Relaxed structures: Ir(111) on ZrO2(001) (baddeleyite structure)

The metal film is strained to fit the substrate, and the learned potential PET-MAD placed it. DFT then relaxed the substrate's upper half and the film's two nearest planes, with the rest of the film rigid.

The substrate's slab alone (48 O and 24 Zr atoms), relaxed in r2SCAN+rVV10:
72
Lattice="5.1307 5.2324 0 -10.2613 5.2324 0 0 0 29.5692" pbc="T T F"
O -8.759 6.755 5.5
O -3.629 6.755 5.5
O 1.502 6.755 5.5
O -6.431 4.196 5.853
O -1.3 4.196 5.853
O 3.831 4.196 5.853
Zr -9.981 5.473 6.417
Zr -4.851 5.473 6.417
Zr 0.28 5.473 6.417
Zr -2.474 2.785 6.655
Zr 2.656 2.785 6.655
Zr -2.475 8.018 6.655
O -0.965 1.551 7.164
O -6.096 6.784 7.164
O -0.965 6.784 7.164
O -4.058 3.913 7.59
O 1.073 3.913 7.59
O -4.058 9.145 7.59
O -8.831 6.456 8.071
O -3.7 6.456 8.071
O 1.43 6.456 8.071
O -6.849 3.55 8.598
O -1.718 3.55 8.598
O 3.413 3.55 8.598
Zr -0.045 2.394 9.004
Zr -5.176 7.626 9.004
Zr -0.045 7.626 9.004
Zr -8.047 4.996 9.369
Zr -2.917 4.996 9.369
Zr 2.214 4.996 9.369
O -1.259 0.945 9.763
O -6.39 6.177 9.763
O -1.259 6.177 9.763
O -4.507 3.881 10.402
O 0.624 3.881 10.402
O -4.507 9.114 10.402
O 1.077 1.329 10.714
O -4.054 6.562 10.714
O 1.077 6.562 10.714
O -7.26 4.274 11.239
O -2.129 4.274 11.239
O 3.002 4.274 11.239
Zr -5.622 5.469 11.675
Zr -0.492 5.469 11.675
Zr 4.639 5.469 11.675
Zr -3.353 2.849 12.033
Zr 1.778 2.849 12.033
Zr -3.353 8.081 12.033
O -1.694 1.673 12.448
O -6.825 6.905 12.448
O -1.694 6.905 12.448
O -4.825 4.016 12.957
O 0.306 4.016 12.957
O -4.825 9.249 12.957
O 0.647 1.33 13.477
O -4.484 6.562 13.477
O 0.647 6.562 13.477
O -2.425 3.705 13.861
O 2.706 3.705 13.861
O -2.425 8.937 13.861
Zr -0.931 2.454 14.391
Zr -6.062 7.686 14.391
Zr -0.931 7.686 14.391
Zr -8.808 5.005 14.624
Zr -3.678 5.005 14.624
Zr 1.453 5.005 14.624
O -7.24 6.287 15.202
O -2.109 6.287 15.202
O 3.021 6.287 15.202
O -4.904 3.724 15.535
O 0.226 3.724 15.535
O -4.904 8.956 15.535

The strained film alone (52 Ir atoms), relaxed in r2SCAN+rVV10:
52
Lattice="5.1307 5.2324 0 -10.2613 5.2324 0 0 0 29.5692" pbc="T T F"
Ir -1.359 0.915 17.831
Ir -2.938 2.928 17.831
Ir -0.175 3.33 17.831
Ir 2.588 3.733 17.831
Ir -7.279 4.538 17.831
Ir -4.516 4.94 17.831
Ir -1.754 5.343 17.831
Ir 1.009 5.745 17.831
Ir -8.858 6.55 17.831
Ir -6.095 6.953 17.831
Ir -3.332 7.355 17.831
Ir -0.57 7.757 17.831
Ir -4.911 9.367 17.831
Ir -0.071 1.811 20.024
Ir -4.413 3.421 20.024
Ir -1.65 3.823 20.024
Ir 1.112 4.226 20.024
Ir 3.875 4.628 20.024
Ir -8.754 5.031 20.024
Ir -5.992 5.433 20.024
Ir -3.229 5.835 20.024
Ir -0.466 6.238 20.024
Ir 2.297 6.641 20.024
Ir -7.57 7.446 20.024
Ir -4.808 7.848 20.024
Ir -2.045 8.251 20.024
Ir 0.041 0.301 22.209
Ir -1.538 2.313 22.209
Ir 1.225 2.716 22.209
Ir -5.879 3.923 22.209
Ir -3.117 4.326 22.209
Ir -0.354 4.728 22.209
Ir 2.409 5.131 22.209
Ir -7.458 5.936 22.209
Ir -4.695 6.338 22.209
Ir -1.933 6.741 22.209
Ir 0.83 7.143 22.209
Ir -6.274 8.351 22.209
Ir -3.511 8.753 22.209
Ir -1.406 0.837 24.422
Ir -2.985 2.85 24.422
Ir -0.223 3.252 24.422
Ir 2.54 3.655 24.422
Ir -7.327 4.46 24.422
Ir -4.564 4.862 24.422
Ir -1.801 5.265 24.422
Ir 0.962 5.667 24.422
Ir -8.905 6.472 24.422
Ir -6.143 6.875 24.422
Ir -3.38 7.277 24.422
Ir -0.617 7.68 24.422
Ir -4.959 9.29 24.422
